Relaxed surfaces of Zr4Ru7Ge6 (Im-3m)

Miller indices refer to the conventional cell with roughly a = 8.2 Å. A slab's termination, or an adsorbate's site, needn't be the most stable one. Unless it was free, the lattice is the bulk crystal's, which may come from another functional.

A (111) slab with H added as an adsorbate (Ge48HRu56Zr32), relaxed in RPBE with the first 95 atoms held:
137
Lattice="11.6345 0 0 0 20.1515 0 0 0 24.4995" pbc="T T F"
Ru 0 -0.001 6.557
Ge 1.89 5.629 7.037
Ge 9.744 5.629 7.037
Ge 0 8.902 7.04
Ge 3.929 15.701 7.038
Ge 7.706 15.701 7.038
Ge 5.817 18.972 7.035
Ru 4.433 0.834 7.536
Ru 7.202 0.834 7.536
Ru 2.936 3.426 7.535
Ru 8.698 3.426 7.535
Ru 4.331 5.84 7.531
Ru 7.303 5.84 7.531
Ru 1.403 10.905 7.531
Ru 10.232 10.905 7.531
Ru 2.891 13.483 7.531
Ru 8.744 13.483 7.531
Ru 1.498 15.895 7.536
Ru 10.136 15.895 7.536
Ge 1.852 1.074 7.613
Ge 9.782 1.074 7.613
Zr 0 3.455 7.645
Ge 5.817 7.977 7.61
Zr 2.821 8.346 7.65
Zr 8.813 8.346 7.65
Ge 3.992 11.125 7.608
Ge 7.642 11.125 7.608
Zr 5.817 13.533 7.649
Ge 0 18.007 7.612
Zr 2.988 18.427 7.645
Zr 8.646 18.427 7.645
Zr 5.817 3.362 7.652
Zr 0 13.43 7.656
Ru 0 6.715 8.488
Ru 5.817 16.795 8.479
Ge 4.02 2.321 9.532
Ge 7.614 2.321 9.532
Ge 5.817 5.434 9.532
Ge 1.797 12.397 9.532
Ge 9.837 12.397 9.532
Ge 0 15.51 9.532
Zr 0 0 9.812
Ru 2.909 0 9.812
Zr 5.817 0 9.812
Ru 8.726 0 9.812
Ru 1.454 2.519 9.812
Ru 10.18 2.519 9.812
Zr 2.909 5.038 9.812
Zr 8.726 5.038 9.812
Ru 4.363 7.557 9.812
Ru 7.272 7.557 9.812
Zr 0 10.076 9.812
Ru 2.909 10.076 9.812
Zr 5.817 10.076 9.812
Ru 8.726 10.076 9.812
Ru 4.363 12.595 9.812
Ru 7.272 12.595 9.812
Zr 2.909 15.114 9.812
Zr 8.726 15.114 9.812
Ru 1.454 17.633 9.812
Ru 10.18 17.633 9.812
Ge 0 4.642 10.092
Ge 1.797 7.755 10.092
Ge 9.837 7.755 10.092
Ge 5.817 14.718 10.092
Ge 4.02 17.831 10.092
Ge 7.614 17.831 10.092
Ru 5.817 3.359 11
Ru 0 13.434 11
Ge 0 2.075 11.907
Ge 4.02 9.038 11.907
Ge 7.614 9.038 11.907
Ge 5.817 12.151 11.907
Ge 1.797 19.114 11.907
Ge 9.837 19.114 11.907
Zr 2.909 1.679 12.187
Zr 8.726 1.679 12.187
Ru 1.454 4.198 12.187
Ru 10.18 4.198 12.187
Zr 0 6.717 12.187
Ru 2.909 6.717 12.187
Zr 5.817 6.717 12.187
Ru 8.726 6.717 12.187
Ru 1.454 9.236 12.187
Ru 10.18 9.236 12.187
Zr 2.909 11.755 12.187
Zr 8.726 11.755 12.187
Ru 4.363 14.274 12.187
Ru 7.272 14.274 12.187
Zr 0 16.793 12.187
Ru 2.909 16.793 12.187
Zr 5.817 16.793 12.187
Ru 8.726 16.793 12.187
Ru 4.363 19.312 12.187
Ru 7.272 19.312 12.187
Ge 5.82 1.236 12.412
Ge 3.976 4.426 12.414
Ge 7.663 4.424 12.43
Ge 0 11.31 12.414
Ge 1.835 14.493 12.412
Ge 9.798 14.493 12.411
Ru 5.813 10.08 13.514
Ru 0.004 20.145 13.525
Zr 5.792 3.349 14.248
Zr 11.633 13.43 14.24
Zr 2.996 8.459 14.349
Ru 4.34 0.894 14.448
Zr 0.002 3.265 14.351
Ge 1.807 5.675 14.398
Ge 9.83 5.679 14.382
Zr 8.65 8.448 14.351
Ge 0.003 8.804 14.395
Zr 5.817 13.333 14.357
Ru 2.87 13.379 14.45
Ge 3.971 15.723 14.38
Ge 7.662 15.724 14.38
Ru 1.387 15.944 14.447
Ru 10.248 15.943 14.446
Zr 2.818 18.516 14.356
Zr 8.819 18.515 14.353
Ge 5.815 18.921 14.38
Ru 7.312 0.869 14.454
Ru 2.945 3.33 14.45
Ru 8.691 3.337 14.498
Ru 4.387 5.898 14.457
Ru 7.239 5.858 14.498
Ru 1.469 10.964 14.451
Ru 10.17 10.966 14.452
Ru 8.761 13.379 14.45
Ge 9.747 1.119 14.92
Ge 5.843 7.875 14.915
Ge 1.908 1.106 14.957
Ge 3.914 11.173 14.965
Ge 7.722 11.168 14.958
Ge 0 17.956 14.97
H 7.366 4.254 15.47
Ru 5.816 16.79 15.454

A (111) slab with H added as an adsorbate (Ge48HRu56Zr32), relaxed in RPBE with the first 95 atoms held:
137
Lattice="11.6345 0 0 0 20.1515 0 0 0 24.4995" pbc="T T F"
Ru 0 -0.001 6.557
Ge 1.89 5.629 7.037
Ge 9.744 5.629 7.037
Ge 0 8.902 7.04
Ge 3.929 15.701 7.038
Ge 7.706 15.701 7.038
Ge 5.817 18.972 7.035
Ru 4.433 0.834 7.536
Ru 7.202 0.834 7.536
Ru 2.936 3.426 7.535
Ru 8.698 3.426 7.535
Ru 4.331 5.84 7.531
Ru 7.303 5.84 7.531
Ru 1.403 10.905 7.531
Ru 10.232 10.905 7.531
Ru 2.891 13.483 7.531
Ru 8.744 13.483 7.531
Ru 1.498 15.895 7.536
Ru 10.136 15.895 7.536
Ge 1.852 1.074 7.613
Ge 9.782 1.074 7.613
Zr 0 3.455 7.645
Ge 5.817 7.977 7.61
Zr 2.821 8.346 7.65
Zr 8.813 8.346 7.65
Ge 3.992 11.125 7.608
Ge 7.642 11.125 7.608
Zr 5.817 13.533 7.649
Ge 0 18.007 7.612
Zr 2.988 18.427 7.645
Zr 8.646 18.427 7.645
Zr 5.817 3.362 7.652
Zr 0 13.43 7.656
Ru 0 6.715 8.488
Ru 5.817 16.795 8.479
Ge 4.02 2.321 9.532
Ge 7.614 2.321 9.532
Ge 5.817 5.434 9.532
Ge 1.797 12.397 9.532
Ge 9.837 12.397 9.532
Ge 0 15.51 9.532
Zr 0 0 9.812
Ru 2.909 0 9.812
Zr 5.817 0 9.812
Ru 8.726 0 9.812
Ru 1.454 2.519 9.812
Ru 10.18 2.519 9.812
Zr 2.909 5.038 9.812
Zr 8.726 5.038 9.812
Ru 4.363 7.557 9.812
Ru 7.272 7.557 9.812
Zr 0 10.076 9.812
Ru 2.909 10.076 9.812
Zr 5.817 10.076 9.812
Ru 8.726 10.076 9.812
Ru 4.363 12.595 9.812
Ru 7.272 12.595 9.812
Zr 2.909 15.114 9.812
Zr 8.726 15.114 9.812
Ru 1.454 17.633 9.812
Ru 10.18 17.633 9.812
Ge 0 4.642 10.092
Ge 1.797 7.755 10.092
Ge 9.837 7.755 10.092
Ge 5.817 14.718 10.092
Ge 4.02 17.831 10.092
Ge 7.614 17.831 10.092
Ru 5.817 3.359 11
Ru 0 13.434 11
Ge 0 2.075 11.907
Ge 4.02 9.038 11.907
Ge 7.614 9.038 11.907
Ge 5.817 12.151 11.907
Ge 1.797 19.114 11.907
Ge 9.837 19.114 11.907
Zr 2.909 1.679 12.187
Zr 8.726 1.679 12.187
Ru 1.454 4.198 12.187
Ru 10.18 4.198 12.187
Zr 0 6.717 12.187
Ru 2.909 6.717 12.187
Zr 5.817 6.717 12.187
Ru 8.726 6.717 12.187
Ru 1.454 9.236 12.187
Ru 10.18 9.236 12.187
Zr 2.909 11.755 12.187
Zr 8.726 11.755 12.187
Ru 4.363 14.274 12.187
Ru 7.272 14.274 12.187
Zr 0 16.793 12.187
Ru 2.909 16.793 12.187
Zr 5.817 16.793 12.187
Ru 8.726 16.793 12.187
Ru 4.363 19.312 12.187
Ru 7.272 19.312 12.187
Ge 5.817 1.228 12.404
Ge 3.98 4.432 12.436
Ge 7.654 4.432 12.436
Ge 0 11.31 12.418
Ge 1.835 14.493 12.411
Ge 9.799 14.493 12.411
Ru 5.817 10.085 13.508
Ru 0 20.144 13.52
Zr 5.817 3.307 14.24
Zr 0 13.431 14.242
Zr 0 3.264 14.35
Zr 2.977 8.458 14.349
Zr 8.658 8.458 14.349
Ru 4.33 0.882 14.449
Ru 7.305 0.882 14.449
Ge 1.844 5.673 14.395
Ge 9.79 5.673 14.395
Ge 0 8.806 14.394
Zr 5.817 13.339 14.357
Ru 2.869 13.38 14.448
Ru 8.766 13.38 14.448
Ge 3.972 15.723 14.38
Ge 7.663 15.723 14.38
Ru 1.386 15.944 14.447
Ru 10.249 15.944 14.447
Zr 2.815 18.511 14.357
Zr 8.819 18.511 14.357
Ge 5.817 18.919 14.38
Ru 2.927 3.306 14.451
Ru 8.708 3.306 14.451
Ru 4.414 5.887 14.492
Ru 7.22 5.887 14.492
Ru 1.471 10.968 14.455
Ru 10.164 10.968 14.455
Ge 5.817 7.922 14.889
Ge 1.898 1.091 14.959
Ge 9.736 1.091 14.959
Ge 3.915 11.176 14.962
Ge 7.719 11.176 14.962
Ge 0 17.958 14.967
H 5.817 5.103 15.471
Ru 5.817 16.788 15.455

A (111) slab with H added as an adsorbate (Ge48HRu56Zr32), relaxed in RPBE with the first 95 atoms held:
137
Lattice="11.6345 0 0 0 20.1515 0 0 0 24.4995" pbc="T T F"
Ru 0 -0.001 6.557
Ge 1.89 5.629 7.037
Ge 9.744 5.629 7.037
Ge 0 8.902 7.04
Ge 3.929 15.701 7.038
Ge 7.706 15.701 7.038
Ge 5.817 18.972 7.035
Ru 4.433 0.834 7.536
Ru 7.202 0.834 7.536
Ru 2.936 3.426 7.535
Ru 8.698 3.426 7.535
Ru 4.331 5.84 7.531
Ru 7.303 5.84 7.531
Ru 1.403 10.905 7.531
Ru 10.232 10.905 7.531
Ru 2.891 13.483 7.531
Ru 8.744 13.483 7.531
Ru 1.498 15.895 7.536
Ru 10.136 15.895 7.536
Ge 1.852 1.074 7.613
Ge 9.782 1.074 7.613
Zr 0 3.455 7.645
Ge 5.817 7.977 7.61
Zr 2.821 8.346 7.65
Zr 8.813 8.346 7.65
Ge 3.992 11.125 7.608
Ge 7.642 11.125 7.608
Zr 5.817 13.533 7.649
Ge 0 18.007 7.612
Zr 2.988 18.427 7.645
Zr 8.646 18.427 7.645
Zr 5.817 3.362 7.652
Zr 0 13.43 7.656
Ru 0 6.715 8.488
Ru 5.817 16.795 8.479
Ge 4.02 2.321 9.532
Ge 7.614 2.321 9.532
Ge 5.817 5.434 9.532
Ge 1.797 12.397 9.532
Ge 9.837 12.397 9.532
Ge 0 15.51 9.532
Zr 0 0 9.812
Ru 2.909 0 9.812
Zr 5.817 0 9.812
Ru 8.726 0 9.812
Ru 1.454 2.519 9.812
Ru 10.18 2.519 9.812
Zr 2.909 5.038 9.812
Zr 8.726 5.038 9.812
Ru 4.363 7.557 9.812
Ru 7.272 7.557 9.812
Zr 0 10.076 9.812
Ru 2.909 10.076 9.812
Zr 5.817 10.076 9.812
Ru 8.726 10.076 9.812
Ru 4.363 12.595 9.812
Ru 7.272 12.595 9.812
Zr 2.909 15.114 9.812
Zr 8.726 15.114 9.812
Ru 1.454 17.633 9.812
Ru 10.18 17.633 9.812
Ge 0 4.642 10.092
Ge 1.797 7.755 10.092
Ge 9.837 7.755 10.092
Ge 5.817 14.718 10.092
Ge 4.02 17.831 10.092
Ge 7.614 17.831 10.092
Ru 5.817 3.359 11
Ru 0 13.434 11
Ge 0 2.075 11.907
Ge 4.02 9.038 11.907
Ge 7.614 9.038 11.907
Ge 5.817 12.151 11.907
Ge 1.797 19.114 11.907
Ge 9.837 19.114 11.907
Zr 2.909 1.679 12.187
Zr 8.726 1.679 12.187
Ru 1.454 4.198 12.187
Ru 10.18 4.198 12.187
Zr 0 6.717 12.187
Ru 2.909 6.717 12.187
Zr 5.817 6.717 12.187
Ru 8.726 6.717 12.187
Ru 1.454 9.236 12.187
Ru 10.18 9.236 12.187
Zr 2.909 11.755 12.187
Zr 8.726 11.755 12.187
Ru 4.363 14.274 12.187
Ru 7.272 14.274 12.187
Zr 0 16.793 12.187
Ru 2.909 16.793 12.187
Zr 5.817 16.793 12.187
Ru 8.726 16.793 12.187
Ru 4.363 19.312 12.187
Ru 7.272 19.312 12.187
Ge 5.817 1.236 12.4
Ge 3.972 4.421 12.418
Ge 7.663 4.421 12.418
Ge 0 11.301 12.429
Ge 1.826 14.496 12.398
Ge 9.808 14.496 12.399
Ru 0 0.012 13.524
Ru 5.817 10.05 13.511
Zr 5.817 3.368 14.221
Zr 0 13.413 14.243
Ge 3.901 15.725 14.312
Ge 7.734 15.724 14.312
Ru 4.362 0.891 14.433
Ru 7.272 0.892 14.432
Zr 0 3.238 14.351
Ge 1.815 5.68 14.384
Ge 9.819 5.681 14.384
Zr 3.013 8.47 14.351
Zr 8.621 8.469 14.351
Ge 0.001 8.807 14.385
Ru 2.83 13.372 14.426
Ru 8.804 13.372 14.427
Ru 1.364 15.936 14.444
Ru 10.27 15.937 14.445
Zr 2.845 18.522 14.363
Zr 8.789 18.522 14.363
Ru 2.932 3.319 14.463
Ru 8.704 3.319 14.463
Ru 4.407 5.872 14.456
Ru 7.228 5.871 14.455
Ru 1.493 10.939 14.466
Ru 10.141 10.939 14.467
Zr 5.817 13.529 14.485
Ge 5.818 18.863 14.489
Ge 3.95 11.205 14.944
Ge 7.684 11.205 14.944
Ge 1.924 1.087 14.955
Ge 9.71 1.086 14.955
Ge 5.817 7.868 14.963
Ge 0 17.973 14.954
Ru 5.818 16.497 15.465
H 5.816 14.927 16.192

A (111) slab with NH2 added as an adsorbate (Ge48H2NRu56Zr32), relaxed in RPBE with the first 95 atoms held:
139
Lattice="11.6345 0 0 0 20.1515 0 0 0 24.4995" pbc="T T F"
Ru 0 -0.001 6.557
Ge 1.89 5.629 7.037
Ge 9.744 5.629 7.037
Ge 0 8.902 7.04
Ge 3.929 15.701 7.038
Ge 7.706 15.701 7.038
Ge 5.817 18.972 7.035
Ru 4.433 0.834 7.536
Ru 7.202 0.834 7.536
Ru 2.936 3.426 7.535
Ru 8.698 3.426 7.535
Ru 4.331 5.84 7.531
Ru 7.303 5.84 7.531
Ru 1.403 10.905 7.531
Ru 10.232 10.905 7.531
Ru 2.891 13.483 7.531
Ru 8.744 13.483 7.531
Ru 1.498 15.895 7.536
Ru 10.136 15.895 7.536
Ge 1.852 1.074 7.613
Ge 9.782 1.074 7.613
Zr 0 3.455 7.645
Ge 5.817 7.977 7.61
Zr 2.821 8.346 7.65
Zr 8.813 8.346 7.65
Ge 3.992 11.125 7.608
Ge 7.642 11.125 7.608
Zr 5.817 13.533 7.649
Ge 0 18.007 7.612
Zr 2.988 18.427 7.645
Zr 8.646 18.427 7.645
Zr 5.817 3.362 7.652
Zr 0 13.43 7.656
Ru 0 6.715 8.488
Ru 5.817 16.795 8.479
Ge 4.02 2.321 9.532
Ge 7.614 2.321 9.532
Ge 5.817 5.434 9.532
Ge 1.797 12.397 9.532
Ge 9.837 12.397 9.532
Ge 0 15.51 9.532
Zr 0 0 9.812
Ru 2.909 0 9.812
Zr 5.817 0 9.812
Ru 8.726 0 9.812
Ru 1.454 2.519 9.812
Ru 10.18 2.519 9.812
Zr 2.909 5.038 9.812
Zr 8.726 5.038 9.812
Ru 4.363 7.557 9.812
Ru 7.272 7.557 9.812
Zr 0 10.076 9.812
Ru 2.909 10.076 9.812
Zr 5.817 10.076 9.812
Ru 8.726 10.076 9.812
Ru 4.363 12.595 9.812
Ru 7.272 12.595 9.812
Zr 2.909 15.114 9.812
Zr 8.726 15.114 9.812
Ru 1.454 17.633 9.812
Ru 10.18 17.633 9.812
Ge 0 4.642 10.092
Ge 1.797 7.755 10.092
Ge 9.837 7.755 10.092
Ge 5.817 14.718 10.092
Ge 4.02 17.831 10.092
Ge 7.614 17.831 10.092
Ru 5.817 3.359 11
Ru 0 13.434 11
Ge 0 2.075 11.907
Ge 4.02 9.038 11.907
Ge 7.614 9.038 11.907
Ge 5.817 12.151 11.907
Ge 1.797 19.114 11.907
Ge 9.837 19.114 11.907
Zr 2.909 1.679 12.187
Zr 8.726 1.679 12.187
Ru 1.454 4.198 12.187
Ru 10.18 4.198 12.187
Zr 0 6.717 12.187
Ru 2.909 6.717 12.187
Zr 5.817 6.717 12.187
Ru 8.726 6.717 12.187
Ru 1.454 9.236 12.187
Ru 10.18 9.236 12.187
Zr 2.909 11.755 12.187
Zr 8.726 11.755 12.187
Ru 4.363 14.274 12.187
Ru 7.272 14.274 12.187
Zr 0 16.793 12.187
Ru 2.909 16.793 12.187
Zr 5.817 16.793 12.187
Ru 8.726 16.793 12.187
Ru 4.363 19.312 12.187
Ru 7.272 19.312 12.187
Ge 5.82 1.268 12.439
Ge 4.003 4.412 12.446
Ge 11.633 11.309 12.417
Ge 1.835 14.493 12.412
Ge 9.799 14.493 12.412
Ge 7.624 4.429 12.476
Ru 5.82 10.072 13.509
Ru 0.005 20.145 13.521
Zr 11.633 13.426 14.242
Zr 11.622 3.241 14.346
Zr 8.648 8.432 14.348
Zr 2.982 8.467 14.346
Ge 1.788 5.661 14.404
Ge 9.804 5.678 14.383
Ge 11.632 8.807 14.391
Zr 5.823 13.33 14.358
Ru 2.871 13.378 14.448
Ru 8.764 13.376 14.448
Ge 3.975 15.719 14.38
Ge 7.662 15.716 14.382
Ru 1.387 15.943 14.448
Ru 10.248 15.942 14.447
Zr 2.818 18.506 14.354
Zr 8.803 18.497 14.355
Ge 5.814 18.933 14.39
Ru 4.325 0.879 14.459
Ru 7.316 0.878 14.455
Ru 2.908 3.324 14.457
Zr 5.772 3.348 14.464
Ru 8.777 3.294 14.452
Ru 4.334 5.967 14.457
Ru 1.475 10.964 14.452
Ru 10.168 10.965 14.454
Ru 7.235 5.837 14.551
Ge 9.742 1.057 14.948
Ge 5.832 7.898 14.9
Ge 1.906 1.095 14.957
Ge 3.92 11.174 14.966
Ge 7.723 11.163 14.96
Ge 11.632 17.956 14.967
Ru 5.819 16.793 15.447
N 6.455 4.585 16.178
H 7.215 4.257 16.783
H 5.798 5.069 16.797

A (111) slab with NH2 added as an adsorbate (Ge48H2NRu56Zr32), relaxed in RPBE with the first 95 atoms held:
139
Lattice="11.6345 0 0 0 20.1515 0 0 0 24.4995" pbc="T T F"
Ru 0 -0.001 6.557
Ge 1.89 5.629 7.037
Ge 9.744 5.629 7.037
Ge 0 8.902 7.04
Ge 3.929 15.701 7.038
Ge 7.706 15.701 7.038
Ge 5.817 18.972 7.035
Ru 4.433 0.834 7.536
Ru 7.202 0.834 7.536
Ru 2.936 3.426 7.535
Ru 8.698 3.426 7.535
Ru 4.331 5.84 7.531
Ru 7.303 5.84 7.531
Ru 1.403 10.905 7.531
Ru 10.232 10.905 7.531
Ru 2.891 13.483 7.531
Ru 8.744 13.483 7.531
Ru 1.498 15.895 7.536
Ru 10.136 15.895 7.536
Ge 1.852 1.074 7.613
Ge 9.782 1.074 7.613
Zr 0 3.455 7.645
Ge 5.817 7.977 7.61
Zr 2.821 8.346 7.65
Zr 8.813 8.346 7.65
Ge 3.992 11.125 7.608
Ge 7.642 11.125 7.608
Zr 5.817 13.533 7.649
Ge 0 18.007 7.612
Zr 2.988 18.427 7.645
Zr 8.646 18.427 7.645
Zr 5.817 3.362 7.652
Zr 0 13.43 7.656
Ru 0 6.715 8.488
Ru 5.817 16.795 8.479
Ge 4.02 2.321 9.532
Ge 7.614 2.321 9.532
Ge 5.817 5.434 9.532
Ge 1.797 12.397 9.532
Ge 9.837 12.397 9.532
Ge 0 15.51 9.532
Zr 0 0 9.812
Ru 2.909 0 9.812
Zr 5.817 0 9.812
Ru 8.726 0 9.812
Ru 1.454 2.519 9.812
Ru 10.18 2.519 9.812
Zr 2.909 5.038 9.812
Zr 8.726 5.038 9.812
Ru 4.363 7.557 9.812
Ru 7.272 7.557 9.812
Zr 0 10.076 9.812
Ru 2.909 10.076 9.812
Zr 5.817 10.076 9.812
Ru 8.726 10.076 9.812
Ru 4.363 12.595 9.812
Ru 7.272 12.595 9.812
Zr 2.909 15.114 9.812
Zr 8.726 15.114 9.812
Ru 1.454 17.633 9.812
Ru 10.18 17.633 9.812
Ge 0 4.642 10.092
Ge 1.797 7.755 10.092
Ge 9.837 7.755 10.092
Ge 5.817 14.718 10.092
Ge 4.02 17.831 10.092
Ge 7.614 17.831 10.092
Ru 5.817 3.359 11
Ru 0 13.434 11
Ge 0 2.075 11.907
Ge 4.02 9.038 11.907
Ge 7.614 9.038 11.907
Ge 5.817 12.151 11.907
Ge 1.797 19.114 11.907
Ge 9.837 19.114 11.907
Zr 2.909 1.679 12.187
Zr 8.726 1.679 12.187
Ru 1.454 4.198 12.187
Ru 10.18 4.198 12.187
Zr 0 6.717 12.187
Ru 2.909 6.717 12.187
Zr 5.817 6.717 12.187
Ru 8.726 6.717 12.187
Ru 1.454 9.236 12.187
Ru 10.18 9.236 12.187
Zr 2.909 11.755 12.187
Zr 8.726 11.755 12.187
Ru 4.363 14.274 12.187
Ru 7.272 14.274 12.187
Zr 0 16.793 12.187
Ru 2.909 16.793 12.187
Zr 5.817 16.793 12.187
Ru 8.726 16.793 12.187
Ru 4.363 19.312 12.187
Ru 7.272 19.312 12.187
Ge 5.817 1.248 12.418
Ge 0 11.309 12.417
Ge 1.835 14.493 12.411
Ge 9.799 14.493 12.411
Ge 4.003 4.42 12.465
Ge 7.632 4.42 12.465
Ru 5.817 10.097 13.495
Ru 0 20.142 13.518
Zr 0 13.422 14.241
Zr 0 3.246 14.344
Zr 2.985 8.436 14.347
Zr 8.649 8.436 14.347
Zr 5.817 3.287 14.407
Ge 1.851 5.667 14.388
Ge 9.784 5.667 14.388
Ge 0 8.804 14.39
Zr 5.817 13.331 14.357
Ru 2.869 13.379 14.448
Ru 8.766 13.379 14.448
Ge 3.973 15.719 14.38
Ge 7.661 15.719 14.38
Ru 1.385 15.943 14.448
Ru 10.249 15.943 14.448
Zr 2.818 18.499 14.355
Zr 8.817 18.499 14.355
Ge 5.817 18.923 14.387
Ru 4.329 0.875 14.453
Ru 7.306 0.875 14.453
Ru 2.887 3.297 14.456
Ru 8.748 3.297 14.456
Ru 4.433 5.922 14.49
Ru 7.202 5.922 14.49
Ru 1.471 10.963 14.454
Ru 10.164 10.963 14.454
Ge 5.817 7.968 14.911
Ge 1.899 1.075 14.958
Ge 9.735 1.075 14.958
Ge 3.912 11.172 14.959
Ge 7.722 11.172 14.959
Ge 0 17.957 14.969
Ru 5.817 16.788 15.453
N 5.817 4.718 16.075
H 5.005 4.966 16.661
H 6.629 4.966 16.661

A (111) slab with NH2 added as an adsorbate (Ge48H2NRu56Zr32), relaxed in RPBE with the first 95 atoms held:
139
Lattice="11.6345 0 0 0 20.1515 0 0 0 24.4995" pbc="T T F"
Ru 0 -0.001 6.557
Ge 1.89 5.629 7.037
Ge 9.744 5.629 7.037
Ge 0 8.902 7.04
Ge 3.929 15.701 7.038
Ge 7.706 15.701 7.038
Ge 5.817 18.972 7.035
Ru 4.433 0.834 7.536
Ru 7.202 0.834 7.536
Ru 2.936 3.426 7.535
Ru 8.698 3.426 7.535
Ru 4.331 5.84 7.531
Ru 7.303 5.84 7.531
Ru 1.403 10.905 7.531
Ru 10.232 10.905 7.531
Ru 2.891 13.483 7.531
Ru 8.744 13.483 7.531
Ru 1.498 15.895 7.536
Ru 10.136 15.895 7.536
Ge 1.852 1.074 7.613
Ge 9.782 1.074 7.613
Zr 0 3.455 7.645
Ge 5.817 7.977 7.61
Zr 2.821 8.346 7.65
Zr 8.813 8.346 7.65
Ge 3.992 11.125 7.608
Ge 7.642 11.125 7.608
Zr 5.817 13.533 7.649
Ge 0 18.007 7.612
Zr 2.988 18.427 7.645
Zr 8.646 18.427 7.645
Zr 5.817 3.362 7.652
Zr 0 13.43 7.656
Ru 0 6.715 8.488
Ru 5.817 16.795 8.479
Ge 4.02 2.321 9.532
Ge 7.614 2.321 9.532
Ge 5.817 5.434 9.532
Ge 1.797 12.397 9.532
Ge 9.837 12.397 9.532
Ge 0 15.51 9.532
Zr 0 0 9.812
Ru 2.909 0 9.812
Zr 5.817 0 9.812
Ru 8.726 0 9.812
Ru 1.454 2.519 9.812
Ru 10.18 2.519 9.812
Zr 2.909 5.038 9.812
Zr 8.726 5.038 9.812
Ru 4.363 7.557 9.812
Ru 7.272 7.557 9.812
Zr 0 10.076 9.812
Ru 2.909 10.076 9.812
Zr 5.817 10.076 9.812
Ru 8.726 10.076 9.812
Ru 4.363 12.595 9.812
Ru 7.272 12.595 9.812
Zr 2.909 15.114 9.812
Zr 8.726 15.114 9.812
Ru 1.454 17.633 9.812
Ru 10.18 17.633 9.812
Ge 0 4.642 10.092
Ge 1.797 7.755 10.092
Ge 9.837 7.755 10.092
Ge 5.817 14.718 10.092
Ge 4.02 17.831 10.092
Ge 7.614 17.831 10.092
Ru 5.817 3.359 11
Ru 0 13.434 11
Ge 0 2.075 11.907
Ge 4.02 9.038 11.907
Ge 7.614 9.038 11.907
Ge 5.817 12.151 11.907
Ge 1.797 19.114 11.907
Ge 9.837 19.114 11.907
Zr 2.909 1.679 12.187
Zr 8.726 1.679 12.187
Ru 1.454 4.198 12.187
Ru 10.18 4.198 12.187
Zr 0 6.717 12.187
Ru 2.909 6.717 12.187
Zr 5.817 6.717 12.187
Ru 8.726 6.717 12.187
Ru 1.454 9.236 12.187
Ru 10.18 9.236 12.187
Zr 2.909 11.755 12.187
Zr 8.726 11.755 12.187
Ru 4.363 14.274 12.187
Ru 7.272 14.274 12.187
Zr 0 16.793 12.187
Ru 2.909 16.793 12.187
Zr 5.817 16.793 12.187
Ru 8.726 16.793 12.187
Ru 4.363 19.312 12.187
Ru 7.272 19.312 12.187
Ge 0 11.309 12.416
Ge 1.835 14.493 12.411
Ge 9.799 14.493 12.411
Ge 5.818 1.311 12.474
Ge 4.037 4.385 12.49
Ge 7.598 4.385 12.487
Ru 5.818 10.088 13.508
Ru -0.001 20.14 13.514
Zr 0 13.428 14.237
Zr 0.003 3.264 14.344
Zr 2.997 8.45 14.349
Zr 8.64 8.45 14.349
Ge 1.83 5.669 14.394
Ge 9.806 5.669 14.396
Ge 0.001 8.8 14.391
Zr 5.817 13.327 14.358
Ru 2.871 13.376 14.449
Ru 8.763 13.376 14.449
Ge 3.974 15.718 14.379
Ge 7.661 15.718 14.379
Ru 1.388 15.942 14.447
Ru 10.246 15.943 14.447
Zr 2.828 18.507 14.353
Zr 8.808 18.507 14.353
Ge 5.817 18.931 14.394
Ru 4.311 0.861 14.459
Ru 7.322 0.861 14.462
Ru 2.895 3.317 14.483
Ru 8.739 3.32 14.482
Ru 4.4 5.913 14.469
Ru 7.236 5.911 14.467
Ru 1.471 10.96 14.454
Ru 10.164 10.959 14.454
Zr 5.82 3.344 14.787
Ge 1.882 1.081 14.932
Ge 9.753 1.084 14.93
Ge 5.819 7.903 14.938
Ge 3.913 11.171 14.966
Ge 7.722 11.171 14.966
Ge 0.001 17.952 14.968
Ru 5.817 16.789 15.45
N 5.787 3.382 16.84
H 5.705 2.565 17.449
H 5.847 4.218 17.423
